Relaxed structures from a DFT study of trimethyl(pyrrolidino)silane adsorbed on bare RuO2(110)

They can include metastable forms and reference structures, such as a clean host or a free molecule. Learned potentials proposed many of the starting structures, and made any amorphous part.

A slab (C7H17NO72Ru36Si, net moment 10.3 μB), relaxed in r2SCAN+rVV10 with the first 36 atoms held:
134
Lattice="11.253 0 0 -4.1649 10.4539 0 0 0 33" pbc="T T F"
O 0 0 5
O 8.683 1.742 5
O 6.114 3.484 5
O 3.544 5.227 5
O 0.975 6.969 5
O -1.594 8.711 5
O 2.367 0.725 6.229
Ru 4.341 0.871 6.229
Ru 9.967 0.871 6.229
O 6.316 1.017 6.229
O -0.202 2.467 6.229
Ru 1.772 2.613 6.229
Ru 7.398 2.613 6.229
O 3.747 2.759 6.229
O 8.481 4.21 6.229
Ru -0.797 4.356 6.229
Ru 4.829 4.356 6.229
O 1.177 4.501 6.229
O 5.911 5.952 6.229
Ru 2.26 6.098 6.229
Ru 7.886 6.098 6.229
O -1.392 6.244 6.229
O 3.342 7.694 6.229
Ru -0.31 7.84 6.229
Ru 5.316 7.84 6.229
O 7.29 7.986 6.229
O 0.773 9.436 6.229
Ru -2.879 9.582 6.229
Ru 2.747 9.582 6.229
O 4.721 9.728 6.229
O 0 0 7.457
O 8.683 1.742 7.457
O 6.114 3.484 7.457
O 3.544 5.227 7.457
O 0.975 6.969 7.457
O -1.594 8.711 7.457
O 4.336 0.871 8.098
O 1.755 2.621 8.11
O -0.8 4.352 8.123
O 7.9 6.084 8.114
O 5.322 7.832 8.102
O 2.745 9.58 8.098
Ru 3.047 1.746 9.322
Ru 6.614 6.957 9.331
Ru 4.032 8.707 9.318
Ru 1.458 10.453 9.319
O 1.973 0.144 9.372
O 6.705 1.594 9.371
Ru 8.68 1.739 9.409
O -0.598 1.885 9.394
O 4.136 3.336 9.366
Ru 0.472 3.491 9.366
Ru 6.111 3.482 9.409
O 8.088 3.627 9.393
O 1.566 5.08 9.386
Ru -2.073 5.217 9.373
Ru 3.544 5.223 9.408
O 5.519 5.369 9.375
O -1.001 6.819 9.384
Ru 0.972 6.968 9.408
O 2.948 7.112 9.378
O 7.683 8.56 9.366
Ru -1.598 8.709 9.408
O 0.376 8.857 9.375
O 5.114 10.304 9.373
Ru 7.089 10.448 9.407
O 5.322 7.837 10.547
O 4.336 0.875 10.552
O 1.775 2.614 10.576
O 7.893 6.096 10.598
O 2.745 9.582 10.554
O -0.796 4.357 10.661
O 8.665 1.725 11.328
O 6.1 3.484 11.332
O 3.544 5.202 11.331
O 0.968 6.975 11.326
O -1.616 8.699 11.331
O -4.156 10.432 11.33
Ru 4.327 0.872 12.4
Ru 1.761 2.607 12.434
Ru 5.317 7.831 12.395
Ru 2.736 9.579 12.405
Ru 7.892 6.084 12.47
O 2.373 0.733 12.609
Ru 9.964 0.843 12.603
O 6.285 0.996 12.599
O -0.198 2.454 12.589
Ru 7.379 2.611 12.626
O 3.729 2.736 12.63
O 8.492 4.2 12.618
Ru -0.797 4.33 12.607
O 1.172 4.487 12.617
O 5.911 5.967 12.578
Ru 2.271 6.104 12.6
O -1.385 6.215 12.64
O 3.36 7.708 12.563
Ru -0.323 7.849 12.632
O 7.27 7.961 12.609
O 0.768 9.465 12.577
O 4.702 9.694 12.585
Ru 4.823 4.354 12.667
Ru -2.886 9.57 12.67
O 8.647 1.695 13.714
O 1.02 7.075 13.711
O 6.104 3.493 13.786
O 3.561 5.237 13.77
O -1.601 8.716 13.793
O 7.084 10.423 13.77
H 7.384 5.429 14.405
H 1.617 2.671 14.592
H -2.549 6.742 14.628
H 0.972 5.39 14.687
H 10.433 2.024 14.846
N -0.711 4.158 15.081
C 8.067 5.976 15.084
C -0.364 2.746 15.504
H 7.911 2.466 15.583
C 1.141 2.698 15.595
C 0.488 4.976 15.551
H 7.395 6.505 15.765
Si 9.042 4.663 15.995
H 1.504 1.815 16.12
H 2.484 4.358 16.123
H 0.179 5.819 16.166
C 1.453 4.03 16.257
C 7.947 3.208 16.377
H -0.752 2.555 16.513
H 6.93 3.578 16.533
H 8.27 2.715 17.297
H 1.244 3.954 17.329
C -1.72 5.397 17.649
H -1.337 6.417 17.584
H -0.983 4.788 18.177
H 8.632 5.423 18.269

A slab (C7H17NO72Ru36Si, net moment 10.2 μB), relaxed in r2SCAN+rVV10 with the first 36 atoms held:
134
Lattice="11.253 0 0 -4.1649 10.4539 0 0 0 33" pbc="T T F"
O 0 0 5
O 8.683 1.742 5
O 6.114 3.484 5
O 3.544 5.227 5
O 0.975 6.969 5
O -1.594 8.711 5
O 2.367 0.725 6.229
Ru 4.341 0.871 6.229
Ru 9.967 0.871 6.229
O 6.316 1.017 6.229
O -0.202 2.467 6.229
Ru 1.772 2.613 6.229
Ru 7.398 2.613 6.229
O 3.747 2.759 6.229
O 8.481 4.21 6.229
Ru -0.797 4.356 6.229
Ru 4.829 4.356 6.229
O 1.177 4.501 6.229
O 5.911 5.952 6.229
Ru 2.26 6.098 6.229
Ru 7.886 6.098 6.229
O -1.392 6.244 6.229
O 3.342 7.694 6.229
Ru -0.31 7.84 6.229
Ru 5.316 7.84 6.229
O 7.29 7.986 6.229
O 0.773 9.436 6.229
Ru -2.879 9.582 6.229
Ru 2.747 9.582 6.229
O 4.721 9.728 6.229
O 0 0 7.457
O 8.683 1.742 7.457
O 6.114 3.484 7.457
O 3.544 5.227 7.457
O 0.975 6.969 7.457
O -1.594 8.711 7.457
O 4.339 0.872 8.105
O 1.772 2.613 8.106
O -0.795 4.354 8.102
O 7.885 6.099 8.099
O 5.317 7.839 8.1
O 2.747 9.582 8.102
Ru 5.621 0.002 9.327
Ru 3.056 1.743 9.338
Ru 0.494 3.48 9.332
Ru -2.083 5.227 9.32
Ru 6.601 6.969 9.325
Ru 4.032 8.712 9.322
Ru 0 0 9.416
O 1.974 0.145 9.381
O 6.709 1.596 9.378
Ru 8.683 1.742 9.415
O -0.595 1.887 9.38
O 4.139 3.339 9.381
Ru 6.115 3.484 9.416
O 8.088 3.63 9.377
O 1.571 5.08 9.379
Ru 3.545 5.227 9.415
O 5.519 5.372 9.381
O -1 6.823 9.377
Ru 0.975 6.968 9.413
O 2.949 7.115 9.378
O 7.683 8.565 9.379
Ru -1.596 8.711 9.415
O 0.379 8.857 9.378
O 5.114 10.308 9.378
O 4.342 0.875 10.563
O 1.77 2.609 10.586
O -0.799 4.355 10.554
O 7.886 6.098 10.566
O 5.317 7.841 10.566
O 2.75 9.583 10.558
O 11.249 -0.001 11.345
O 8.683 1.741 11.345
O 6.123 3.486 11.344
O 3.545 5.23 11.342
O 0.976 6.967 11.34
O -1.599 8.705 11.341
Ru -0.805 4.361 12.402
Ru 7.883 6.1 12.417
Ru 5.319 7.842 12.416
Ru 2.752 9.578 12.411
Ru 4.349 0.862 12.454
Ru 1.771 2.619 12.467
O 2.383 0.739 12.584
O 6.316 0.992 12.605
O -0.204 2.497 12.591
O 3.751 2.738 12.576
O 8.491 4.229 12.621
Ru 4.829 4.35 12.646
O 1.149 4.498 12.577
O 5.922 5.971 12.621
O -1.408 6.228 12.624
O 3.359 7.709 12.622
O 7.28 7.971 12.624
O 0.79 9.441 12.562
O 4.714 9.711 12.625
Ru 9.97 0.879 12.663
Ru 7.402 2.608 12.664
Ru 2.254 6.096 12.656
Ru -0.305 7.841 12.65
Ru -2.874 9.591 12.651
O 0.013 0.018 13.781
O 8.684 1.744 13.789
O 6.114 3.481 13.781
O 3.531 5.21 13.774
O 0.976 6.973 13.781
O -1.581 8.723 13.773
H 4.275 0.685 14.354
H 2.428 3.196 14.401
H 1.337 1.711 14.72
H 1.841 9.595 14.82
C 1.724 2.673 15.074
H 5.371 1.803 15.242
H 0.89 3.348 15.274
C 4.799 0.887 15.383
C 1.434 10.086 15.711
H 0.18 8.302 15.846
H 4.611 3.962 16.005
H -1.621 9.752 15.982
H 2.277 10.364 16.346
N 3.794 0.973 16.372
C 0.426 9.178 16.445
Si 2.801 2.388 16.606
C -0.82 10.058 16.668
C 3.906 3.861 16.834
H 3.317 4.781 16.858
H 0.84 8.832 17.392
H -1.201 10.004 17.688
H 4.475 3.79 17.764
H 0.99 1.252 17.863
C 1.692 2.063 18.064
H 1.107 2.956 18.293
H 2.27 1.806 18.955

A slab (C7H17NO72Ru36Si, net moment 10.2 μB), relaxed in r2SCAN+rVV10 with the first 36 atoms held:
134
Lattice="11.253 0 0 -4.1649 10.4539 0 0 0 33" pbc="T T F"
O 0 0 5
O 8.683 1.742 5
O 6.114 3.484 5
O 3.544 5.227 5
O 0.975 6.969 5
O -1.594 8.711 5
O 2.367 0.725 6.229
Ru 4.341 0.871 6.229
Ru 9.967 0.871 6.229
O 6.316 1.017 6.229
O -0.202 2.467 6.229
Ru 1.772 2.613 6.229
Ru 7.398 2.613 6.229
O 3.747 2.759 6.229
O 8.481 4.21 6.229
Ru -0.797 4.356 6.229
Ru 4.829 4.356 6.229
O 1.177 4.501 6.229
O 5.911 5.952 6.229
Ru 2.26 6.098 6.229
Ru 7.886 6.098 6.229
O -1.392 6.244 6.229
O 3.342 7.694 6.229
Ru -0.31 7.84 6.229
Ru 5.316 7.84 6.229
O 7.29 7.986 6.229
O 0.773 9.436 6.229
Ru -2.879 9.582 6.229
Ru 2.747 9.582 6.229
O 4.721 9.728 6.229
O 0 0 7.457
O 8.683 1.742 7.457
O 6.114 3.484 7.457
O 3.544 5.227 7.457
O 0.975 6.969 7.457
O -1.594 8.711 7.457
O 4.343 0.869 8.102
O 1.77 2.613 8.099
O -0.797 4.355 8.1
O 7.887 6.097 8.101
O 5.313 7.84 8.104
O 2.747 9.582 8.106
Ru 3.056 1.743 9.319
Ru 0.487 3.484 9.325
Ru -2.082 5.225 9.322
Ru 6.595 6.972 9.325
Ru 4.031 8.71 9.337
Ru 1.468 10.449 9.331
Ru 0 -0.001 9.415
O 1.974 0.145 9.378
O 6.71 1.595 9.379
Ru 8.683 1.741 9.416
O -0.595 1.887 9.381
O 4.139 3.338 9.377
Ru 6.114 3.484 9.415
O 8.088 3.629 9.379
O 1.569 5.079 9.38
Ru 3.544 5.226 9.416
O 5.518 5.372 9.378
O -1 6.822 9.378
Ru 0.974 6.967 9.417
O 2.948 7.114 9.382
O 7.683 8.565 9.376
Ru -1.595 8.71 9.415
O 0.38 8.856 9.382
O 5.114 10.307 9.38
O 4.341 0.873 10.552
O 1.771 2.613 10.566
O -0.798 4.355 10.567
O 7.886 6.097 10.557
O 5.317 7.837 10.562
O 2.75 9.585 10.583
O 0.004 0 11.343
O 8.682 1.744 11.344
O 6.112 3.483 11.343
O 3.543 5.22 11.345
O 0.97 6.963 11.345
O -1.601 8.707 11.343
Ru 4.33 0.876 12.399
Ru 1.766 2.615 12.416
Ru -0.798 4.352 12.418
Ru 7.891 6.092 12.407
Ru 5.323 7.837 12.457
Ru 2.737 9.581 12.462
O 2.374 0.744 12.621
O 6.285 1.006 12.585
O -0.194 2.482 12.622
O 3.728 2.744 12.621
O 8.493 4.221 12.624
O 1.163 4.484 12.63
O 5.935 5.958 12.603
O -1.402 6.222 12.627
O 3.359 7.702 12.574
O 7.29 7.963 12.592
O 0.76 9.463 12.566
O 4.713 9.708 12.583
Ru 9.963 0.861 12.651
Ru 7.391 2.605 12.659
Ru 4.832 4.355 12.658
Ru 2.267 6.103 12.655
Ru -0.313 7.845 12.655
Ru -2.881 9.576 12.661
O 8.67 1.721 13.779
O 6.108 3.473 13.783
O 3.557 5.239 13.783
O 0.988 6.991 13.78
O -1.596 8.711 13.784
O 7.083 10.442 13.78
H 5.273 7.75 14.337
H 2.275 8.785 14.427
H 3.492 10.183 14.674
H 7.478 7.122 15.063
C 2.631 9.62 15.055
H 1.807 10.317 15.219
H 5.875 5.293 15.347
C 5.543 8.076 15.434
H 5.733 9.147 15.351
C 6.723 7.216 15.848
C 6.034 5.907 16.234
N 4.48 7.717 16.282
H 1.442 6.957 16.433
H 3.874 5.686 16.492
Si 3.119 8.74 16.645
H 7.208 7.689 16.707
C 4.681 6.353 16.808
H 6.61 5.316 16.946
C 1.724 7.66 17.221
H 8.583 0.191 17.541
H 0.844 8.265 17.453
H 4.695 6.38 17.904
C 3.59 10.033 17.904
H 6.917 0.248 18.114
H 1.983 7.093 18.119
H 3.897 9.573 18.846

A slab (C7H17NO72Ru36Si, net moment 10.3 μB), relaxed in r2SCAN+rVV10 with the first 36 atoms held:
134
Lattice="11.253 0 0 -4.1649 10.4539 0 0 0 33" pbc="T T F"
O 0 0 5
O 8.683 1.742 5
O 6.114 3.484 5
O 3.544 5.227 5
O 0.975 6.969 5
O -1.594 8.711 5
O 2.367 0.725 6.229
Ru 4.341 0.871 6.229
Ru 9.967 0.871 6.229
O 6.316 1.017 6.229
O -0.202 2.467 6.229
Ru 1.772 2.613 6.229
Ru 7.398 2.613 6.229
O 3.747 2.759 6.229
O 8.481 4.21 6.229
Ru -0.797 4.356 6.229
Ru 4.829 4.356 6.229
O 1.177 4.501 6.229
O 5.911 5.952 6.229
Ru 2.26 6.098 6.229
Ru 7.886 6.098 6.229
O -1.392 6.244 6.229
O 3.342 7.694 6.229
Ru -0.31 7.84 6.229
Ru 5.316 7.84 6.229
O 7.29 7.986 6.229
O 0.773 9.436 6.229
Ru -2.879 9.582 6.229
Ru 2.747 9.582 6.229
O 4.721 9.728 6.229
O 0 0 7.457
O 8.683 1.742 7.457
O 6.114 3.484 7.457
O 3.544 5.227 7.457
O 0.975 6.969 7.457
O -1.594 8.711 7.457
O 4.34 0.871 8.099
O 1.773 2.611 8.099
O -0.8 4.355 8.102
O 7.882 6.098 8.109
O 5.318 7.837 8.109
O 2.747 9.58 8.102
Ru 5.625 0 9.32
Ru 3.056 1.741 9.326
Ru 0.488 3.483 9.32
Ru 9.164 5.229 9.331
Ru 6.6 6.968 9.345
Ru 4.036 8.706 9.331
Ru -0.001 -0.001 9.415
O 1.974 0.145 9.382
O 6.709 1.595 9.375
Ru 8.683 1.74 9.412
O -0.596 1.887 9.377
O 4.138 3.337 9.378
Ru 6.113 3.482 9.414
O 8.087 3.629 9.38
O 1.568 5.08 9.375
Ru 3.542 5.225 9.414
O 5.517 5.371 9.386
O -1.001 6.823 9.376
Ru 0.973 6.968 9.412
O 2.948 7.113 9.38
O 7.683 8.565 9.382
Ru -1.595 8.71 9.415
O 0.379 8.857 9.377
O 5.114 10.306 9.375
O 4.34 0.871 10.567
O 1.773 2.612 10.567
O -0.795 4.354 10.556
O 7.891 6.098 10.585
O 5.314 7.845 10.584
O 2.744 9.584 10.554
O 11.248 0.003 11.341
O 8.683 1.735 11.338
O 6.111 3.471 11.339
O 3.531 5.219 11.339
O 0.966 6.965 11.34
O -1.591 8.707 11.342
Ru 4.335 0.869 12.418
Ru 1.773 2.607 12.418
Ru -0.79 4.345 12.404
Ru 2.732 9.586 12.403
O 5.916 5.962 12.544
Ru 7.888 6.087 12.461
Ru 5.304 7.842 12.46
O 2.375 0.736 12.622
O 6.297 0.999 12.625
O -0.189 2.477 12.621
O 3.734 2.74 12.632
O 8.509 4.208 12.574
Ru 4.832 4.36 12.637
O 1.167 4.477 12.627
O -1.391 6.208 12.597
O 3.327 7.721 12.573
O 7.277 7.966 12.563
O 0.775 9.452 12.623
Ru -2.888 9.57 12.642
O 4.686 9.72 12.59
Ru 9.959 0.864 12.659
Ru 7.405 2.609 12.652
Ru 2.252 6.102 12.654
Ru -0.314 7.828 12.662
O 8.682 1.741 13.783
O 6.134 3.501 13.765
O 3.549 5.248 13.767
O 0.973 6.965 13.786
O -1.611 8.685 13.775
O 7.072 10.434 13.773
H 7.334 5.346 14.44
H 4.833 7.129 14.422
H 8.296 6.943 14.621
H 6.001 8.59 14.594
C 7.812 6.084 15.11
C 5.353 7.85 15.083
H 4.328 3.207 15.632
H 8.6 5.543 15.639
H 4.566 8.409 15.591
H 3.478 5.946 16.054
H 6.592 3.783 16.159
Si 6.422 6.76 16.182
C 4.533 3.296 16.703
N 5.431 5.463 16.714
C 5.833 4.069 16.891
H 2.487 4.032 17.044
C 3.99 5.616 16.965
H 4.566 2.297 17.14
H 7.744 8.619 17.125
C 3.512 4.217 17.366
C 7.153 7.8 17.545
H 3.79 6.355 17.751
H 6.243 3.891 17.898
H 7.807 7.206 18.187
H 6.372 8.236 18.172
H 3.551 4.098 18.452

A slab (C7H17NO72Ru36Si, net moment 9.4 μB), relaxed in r2SCAN+rVV10 with the first 36 atoms held:
134
Lattice="11.253 0 0 -4.1649 10.4539 0 0 0 33" pbc="T T F"
O 0 0 5
O 8.683 1.742 5
O 6.114 3.484 5
O 3.544 5.227 5
O 0.975 6.969 5
O -1.594 8.711 5
O 2.367 0.725 6.229
Ru 4.341 0.871 6.229
Ru 9.967 0.871 6.229
O 6.316 1.017 6.229
O -0.202 2.467 6.229
Ru 1.772 2.613 6.229
Ru 7.398 2.613 6.229
O 3.747 2.759 6.229
O 8.481 4.21 6.229
Ru -0.797 4.356 6.229
Ru 4.829 4.356 6.229
O 1.177 4.501 6.229
O 5.911 5.952 6.229
Ru 2.26 6.098 6.229
Ru 7.886 6.098 6.229
O -1.392 6.244 6.229
O 3.342 7.694 6.229
Ru -0.31 7.84 6.229
Ru 5.316 7.84 6.229
O 7.29 7.986 6.229
O 0.773 9.436 6.229
Ru -2.879 9.582 6.229
Ru 2.747 9.582 6.229
O 4.721 9.728 6.229
O 0 0 7.457
O 8.683 1.742 7.457
O 6.114 3.484 7.457
O 3.544 5.227 7.457
O 0.975 6.969 7.457
O -1.594 8.711 7.457
O 4.34 0.864 8.101
O 1.769 2.609 8.1
O -0.802 4.352 8.101
O 7.883 6.1 8.101
O 5.316 7.841 8.102
O 2.75 9.581 8.101
Ru 3.053 1.74 9.323
Ru 0.487 3.479 9.324
Ru 9.167 5.228 9.323
Ru 6.601 6.971 9.329
Ru 4.033 8.711 9.329
Ru 1.465 10.45 9.322
O 1.973 0.143 9.39
O 6.707 1.597 9.378
Ru 8.682 1.74 9.41
O -0.597 1.885 9.391
O 4.137 3.337 9.372
Ru 6.11 3.485 9.413
O 8.085 3.63 9.385
O 1.57 5.077 9.374
Ru 3.543 5.224 9.416
O 5.516 5.374 9.381
O -0.999 6.821 9.376
Ru 0.976 6.965 9.414
O 2.95 7.113 9.383
O 7.684 8.565 9.388
Ru -1.595 8.709 9.409
O 0.382 8.853 9.383
O 5.113 10.307 9.389
Ru 7.087 10.451 9.435
O 4.342 0.867 10.548
O 1.775 2.614 10.557
O -0.799 4.358 10.55
O 7.885 6.103 10.571
O 5.319 7.845 10.569
O 2.751 9.584 10.572
O 6.096 3.489 11.344
O 0.981 6.955 11.346
O 8.649 1.739 11.355
O 3.538 5.216 11.353
O -1.581 8.68 11.351
O 7.079 10.442 11.369
Ru 4.352 0.857 12.397
Ru 1.759 2.603 12.413
Ru -0.821 4.36 12.4
Ru 7.875 6.101 12.424
Ru 5.309 7.833 12.422
Ru 2.751 9.575 12.426
O 2.38 0.711 12.545
O -0.23 2.479 12.532
Ru 9.917 0.905 12.589
O 6.298 0.993 12.635
O 3.737 2.719 12.601
O 8.474 4.236 12.62
O 1.141 4.475 12.611
O 5.912 5.97 12.629
O -1.411 6.22 12.637
O 3.354 7.702 12.626
O 7.281 7.983 12.642
O 0.795 9.443 12.626
Ru -2.83 9.545 12.585
Ru 7.368 2.627 12.688
Ru 4.82 4.343 12.661
Ru 2.25 6.083 12.658
Ru -0.289 7.817 12.688
O 4.719 9.719 12.654
O 8.633 1.8 13.799
O 6.093 3.48 13.825
O 3.519 5.187 13.799
O 0.976 6.95 13.822
O -1.529 8.681 13.814
O 0.062 0.07 13.984
H 0.505 2.55 14.603
H 2.313 2.669 14.552
H 2.89 0.272 14.755
C 1.418 2.612 15.195
Si 0.141 0.107 15.585
H 1.952 4.638 15.722
C 2.891 0.694 15.759
H -2.671 8.527 15.763
H 9.021 0.366 15.892
H 3.68 1.441 15.863
N 1.561 1.331 16.026
H 9.763 1.911 16.143
C 1.425 3.792 16.164
H 6.91 8.261 16.269
C -3.501 8.957 16.332
C 9.886 0.847 16.356
H 0.402 4.102 16.39
H -1.121 10.336 16.465
H 3.183 3.203 17.294
H 9.839 0.677 17.433
C 2.097 3.221 17.411
H -3.224 9.043 17.387
C 1.527 1.813 17.461
H 0.487 1.843 17.783
H 2.074 1.105 18.081
H 1.864 3.781 18.317

A slab (C7H17NO72Ru36Si, net moment 5.3 μB), relaxed in rev-vdW-DF2 with the first 36 atoms held:
134
Lattice="11.316 0 0 -4.1882 10.5124 0 0 0 33.1848" pbc="T T F"
O 0 0 5.028
O 8.732 1.752 5.028
O 6.148 3.503 5.028
O 3.564 5.256 5.028
O 0.981 7.008 5.028
O -1.603 8.76 5.028
O 2.38 0.729 6.264
Ru 4.365 0.876 6.264
Ru 10.023 0.876 6.264
O 6.351 1.023 6.264
O -0.203 2.481 6.264
Ru 1.782 2.628 6.264
Ru 7.439 2.628 6.264
O 3.768 2.775 6.264
O 8.528 4.234 6.264
Ru -0.802 4.38 6.264
Ru 4.856 4.38 6.264
O 1.184 4.526 6.264
O 5.944 5.985 6.264
Ru 2.273 6.132 6.264
Ru 7.93 6.132 6.264
O -1.4 6.279 6.264
O 3.361 7.737 6.264
Ru -0.312 7.884 6.264
Ru 5.346 7.884 6.264
O 7.331 8.031 6.264
O 0.777 9.489 6.264
Ru -2.895 9.636 6.264
Ru 2.762 9.636 6.264
O 4.747 9.783 6.264
O 0 0 7.499
O 8.732 1.752 7.499
O 6.148 3.503 7.499
O 3.564 5.256 7.499
O 0.981 7.008 7.499
O -1.603 8.76 7.499
O 4.358 0.875 8.156
O 1.764 2.634 8.169
O -0.806 4.375 8.182
O 7.944 6.116 8.171
O 5.351 7.875 8.158
O 2.759 9.633 8.154
O 1.978 0.137 9.427
O 6.748 1.609 9.419
Ru 8.729 1.747 9.447
Ru 3.064 1.755 9.373
O -0.607 1.888 9.442
O 4.164 3.361 9.416
Ru 0.475 3.509 9.413
O 8.128 3.639 9.443
O 1.579 5.113 9.428
Ru -2.084 5.245 9.418
Ru 3.563 5.252 9.445
O 5.546 5.391 9.427
O -1.002 6.863 9.429
Ru 0.976 7.004 9.448
Ru 6.65 6.996 9.377
O 2.958 7.143 9.428
O 7.731 8.614 9.416
Ru -1.607 8.757 9.449
Ru 4.054 8.755 9.365
O 0.374 8.896 9.429
O 5.146 10.368 9.418
Ru 1.465 10.51 9.367
Ru 7.127 10.506 9.449
Ru 6.145 3.5 9.45
O 4.36 0.878 10.59
O 1.782 2.628 10.617
O 7.937 6.13 10.633
O 5.351 7.882 10.582
O 2.759 9.634 10.589
O -0.799 4.38 10.696
O 8.714 1.728 11.373
O 6.133 3.491 11.38
O 3.553 5.229 11.372
O 0.965 6.992 11.374
O -1.623 8.736 11.38
O 7.124 10.488 11.378
Ru 4.342 0.864 12.463
Ru 1.758 2.611 12.504
Ru 7.923 6.106 12.531
Ru 5.339 7.862 12.453
Ru 2.743 9.62 12.467
O 2.378 0.729 12.617
O 6.313 0.982 12.616
O -0.209 2.469 12.629
O 3.737 2.739 12.644
O 8.536 4.218 12.646
O 5.935 5.989 12.589
Ru 2.28 6.12 12.649
O 3.376 7.747 12.573
O 7.302 7.992 12.631
O 0.77 9.508 12.588
O 4.714 9.732 12.608
Ru 10.011 0.838 12.652
Ru 7.419 2.611 12.659
Ru -0.814 4.343 12.675
Ru 4.832 4.367 12.689
O 1.163 4.496 12.672
O -1.409 6.232 12.684
Ru -0.334 7.875 12.668
Ru -2.908 9.608 12.696
O 1.048 7.116 13.726
O 8.696 1.695 13.752
O 6.138 3.504 13.786
O 3.576 5.278 13.81
O -1.606 8.758 13.819
O 7.111 10.482 13.788
H 7.412 5.456 14.43
H 1.597 2.714 14.599
H -2.57 6.765 14.728
H 0.788 5.6 14.768
H 10.497 2.033 14.935
N -0.762 4.18 15.145
C 8.08 5.993 15.15
H 7.913 2.434 15.596
C -0.364 2.783 15.578
C 1.149 2.777 15.625
C 0.395 5.056 15.62
H 7.38 6.517 15.821
H 2.476 4.501 15.988
Si 9.026 4.648 16.063
H 1.556 1.917 16.174
C 1.466 4.142 16.227
H 0.054 5.818 16.333
C 7.939 3.168 16.41
H -0.722 2.592 16.609
H 6.911 3.527 16.576
H 8.272 2.659 17.327
H 1.366 4.08 17.323
H -1.462 6.38 17.728
C -1.825 5.343 17.753
H -1.074 4.726 18.271
H 8.577 5.326 18.369

A slab (C7H17NO72Ru36Si, net moment 7.8 μB), relaxed in vdW-DF2 with the first 36 atoms held:
134
Lattice="11.6063 0 0 -4.2956 10.7821 0 0 0 34.0362" pbc="T T F"
O 0 0 5.157
O 8.956 1.797 5.157
O 6.306 3.593 5.157
O 3.655 5.391 5.157
O 1.006 7.188 5.157
O -1.644 8.985 5.157
O 2.441 0.748 6.425
Ru 4.477 0.898 6.425
Ru 10.28 0.898 6.425
O 6.514 1.049 6.425
O -0.208 2.545 6.425
Ru 1.828 2.695 6.425
Ru 7.63 2.695 6.425
O 3.865 2.846 6.425
O 8.747 4.342 6.425
Ru -0.822 4.493 6.425
Ru 4.981 4.493 6.425
O 1.214 4.642 6.425
O 6.097 6.139 6.425
Ru 2.331 6.29 6.425
Ru 8.134 6.29 6.425
O -1.436 6.44 6.425
O 3.447 7.936 6.425
Ru -0.32 8.086 6.425
Ru 5.483 8.086 6.425
O 7.519 8.237 6.425
O 0.797 9.732 6.425
Ru -2.969 9.883 6.425
Ru 2.833 9.883 6.425
O 4.869 10.034 6.425
O 0 0 7.691
O 8.956 1.797 7.691
O 6.306 3.593 7.691
O 3.655 5.391 7.691
O 1.006 7.188 7.691
O -1.644 8.985 7.691
O 4.473 0.899 8.366
O 1.816 2.701 8.377
O -0.824 4.491 8.39
O 8.144 6.28 8.379
O 5.487 8.082 8.367
O 2.832 9.882 8.365
Ru 5.801 0 9.614
Ru 3.146 1.801 9.618
Ru 6.817 7.181 9.621
Ru 4.159 8.983 9.613
O 2.033 0.147 9.669
O 6.921 1.651 9.665
Ru 8.955 1.795 9.693
O -0.619 1.943 9.682
O 4.27 3.447 9.662
Ru 0.492 3.601 9.653
Ru 6.304 3.594 9.693
O 8.341 3.739 9.682
O 1.62 5.245 9.675
Ru -2.138 5.384 9.656
Ru 3.656 5.389 9.693
O 5.691 5.536 9.668
O -1.028 7.039 9.675
Ru 1.003 7.187 9.693
O 3.038 7.332 9.67
O 7.928 8.835 9.663
Ru -1.647 8.984 9.694
O 0.386 9.131 9.67
O 5.278 10.634 9.665
Ru -4.294 10.78 9.693
O 4.475 0.903 10.877
O 1.83 2.7 10.897
O 8.139 6.29 10.907
O 5.488 8.086 10.872
O 2.832 9.884 10.874
O -0.819 4.497 10.963
O 8.946 1.785 11.665
O 6.297 3.592 11.67
O 3.654 5.375 11.669
O 1 7.185 11.664
O -1.657 8.975 11.673
O 7.313 10.77 11.67
Ru 4.467 0.899 12.793
Ru 1.816 2.693 12.821
Ru 8.138 6.279 12.835
Ru 5.485 8.078 12.787
Ru 2.826 9.88 12.794
O 3.469 7.956 12.929
O 0.802 9.765 12.941
O 4.848 9.997 12.949
O 2.453 0.766 12.967
Ru 10.279 0.878 12.99
O 6.486 1.021 12.956
O -0.202 2.548 12.964
Ru 7.617 2.693 12.998
O 3.844 2.817 12.985
O 8.757 4.346 12.978
Ru -0.828 4.473 12.97
Ru 4.977 4.489 13.041
O 1.2 4.623 12.998
O 6.104 6.16 12.952
Ru 2.341 6.291 12.986
O -1.444 6.41 13.008
Ru -0.331 8.093 13.007
O 7.498 8.21 12.974
Ru -2.974 9.876 13.043
O 8.934 1.765 14.102
O 1.05 7.273 14.093
O 6.296 3.597 14.165
O 3.673 5.401 14.157
O -1.645 8.999 14.174
O 7.308 10.764 14.157
H 7.814 5.737 14.941
H 1.57 2.785 15.034
H 0.775 5.737 15.293
H -0.807 2.154 15.443
H -2.499 6.958 15.375
N -0.75 4.293 15.737
C 8.43 6.185 15.742
H 8.105 2.651 16.013
C -0.334 2.867 16.103
C 1.195 2.858 16.074
C 0.45 5.174 16.15
H 2.551 4.578 16.348
H 7.711 6.67 16.41
H 1.62 2.008 16.608
Si 9.324 4.774 16.635
C 1.566 4.231 16.662
C 8.187 3.294 16.885
H 0.162 5.899 16.91
H -0.65 2.631 17.129
H 7.185 3.661 17.128
H 8.532 2.685 17.726
H 1.552 4.169 17.755
C -1.834 5.405 18.372
H -1.417 6.414 18.377
H -1.128 4.744 18.883
H 8.856 5.426 18.97
